Relaxed crystal structures

RbSrIrH6 (F-43m), relaxed in r2SCAN:
{"group": "F-43m", "cell": {"a": 7.922}, "sites": [["Rb", "4a", 0, 0, 0], ["Sr", "4b", 0.5, 0.5, 0.5], ["Ir", "4c", 0.25, 0.25, 0.25], ["H", "24g", 0.0383, 0.25, 0.25]]}

Rb2PtH6 (Fm-3m), relaxed in r2SCAN:
{"group": "Fm-3m", "cell": {"a": 8.505}, "sites": [["Rb", "8c", 0.25, 0.25, 0.25], ["Pt", "4a", 0, 0, 0], ["H", "24e", 0.193, 0, 0]]}

RbGeH3 (P21/m), relaxed in r2SCAN:
{"group": "P2_1/m", "cell": {"a": 4.962, "b": 5.592, "c": 7.215, "beta": 109.28}, "sites": [["Rb", "2e", 0.3879, 0.25, 0.7492], ["Ge", "2e", 0.064, 0.25, 0.1813], ["H", "2e", 0.3751, 0.25, 0.1623], ["H", "4f", 0.1508, 0.0434, 0.3447]]}

RbGaH4 (I41/amd), relaxed in r2SCAN:
{"group": "I4_1/amd", "origin": 2, "cell": {"a": 5.306, "c": 13.917}, "sites": [["Rb", "4a", 0, 0.75, 0.125], ["Ga", "4b", 0, 0.25, 0.375], ["H", "16h", 0, 0.0033, 0.3108]]}

RbInH4 (I41/a), relaxed in r2SCAN:
{"group": "I4_1/a", "origin": 2, "cell": {"a": 5.657, "c": 13.956}, "sites": [["Rb", "4b", 0, 0.25, 0.625], ["In", "4a", 0, 0.25, 0.125], ["H", "16f", 0.0635, -0.0014, 0.1959]]}

RbInH4 (I41/a), relaxed in PBEsol:
{"group": "I4_1/a", "origin": 2, "cell": {"a": 5.512, "c": 13.986}, "sites": [["Rb", "4b", 0, 0.25, 0.625], ["In", "4a", 0, 0.25, 0.125], ["H", "16f", 0.0349, -0.0151, 0.195]]}

RbSiH3 (R3m), relaxed in r2SCAN:
{"group": "R3m", "cell": {"a": 5.017, "c": 14.26}, "sites": [["Rb", "3a", 0, 0, 0.514], ["Si", "3a", 0, 0, 0.0075], ["H", "9b", 0.8505, 0.1495, 0.0641]]}

Rb2PdH6 (Fm-3m), relaxed in r2SCAN:
{"group": "Fm-3m", "cell": {"a": 8.525}, "sites": [["Rb", "8c", 0.25, 0.25, 0.25], ["Pd", "4a", 0, 0, 0], ["H", "24e", 0.1911, 0, 0]]}

RbAuH2 (I4/mcm), relaxed in r2SCAN:
{"group": "I4/mcm", "cell": {"a": 6.385, "c": 7.651}, "sites": [["Rb", "4a", 0, 0, 0.25], ["Au", "4d", 0, 0.5, 0], ["H", "8h", 0.1825, 0.6825, 0]]}

CsRbAu2H4 (R-3m), relaxed in r2SCAN:
{"group": "R-3m", "cell": {"a": 5.028, "c": 29.473}, "sites": [["Rb", "3a", 0, 0, 0], ["Cs", "3b", 0, 0, 0.5], ["Au", "6c", 0, 0, 0.2544], ["H", "6c", 0, 0, 0.3099], ["H", "6c", 0, 0, 0.1988]]}

RbAuH4 (I4/mcm), relaxed in PBEsol:
{"group": "I4/mcm", "cell": {"a": 6.205, "c": 10.244}, "sites": [["Rb", "4a", 0, 0, 0.25], ["Au", "4d", 0, 0.5, 0], ["H", "16l", 0.1325, 0.6325, 0.1115]]}

RbGaH4 (P4/nmm), relaxed in PBEsol:
{"group": "P4/nmm", "origin": 1, "cell": {"a": 6.566, "c": 4.418}, "sites": [["Rb", "2c", 0, 0.5, 0.6836], ["Ga", "2a", 0, 0, 0], ["H", "8i", 0, 0.1988, 0.206]]}

RbGaH4 (F-43m), relaxed in PBEsol:
{"group": "F-43m", "cell": {"a": 7.416}, "sites": [["Rb", "4b", 0.5, 0.5, 0.5], ["Ga", "4a", 0, 0, 0], ["H", "16e", 0.124, 0.124, 0.124]]}

RbInH4 (F-43m), relaxed in r2SCAN:
{"group": "F-43m", "cell": {"a": 7.9}, "sites": [["Rb", "4b", 0.5, 0.5, 0.5], ["In", "4a", 0, 0, 0], ["H", "16e", 0.1287, 0.1287, 0.1287]]}

RbGaH4 (F-43m), relaxed in r2SCAN:
{"group": "F-43m", "cell": {"a": 7.548}, "sites": [["Rb", "4b", 0.5, 0.5, 0.5], ["Ga", "4a", 0, 0, 0], ["H", "16e", 0.121, 0.121, 0.121]]}
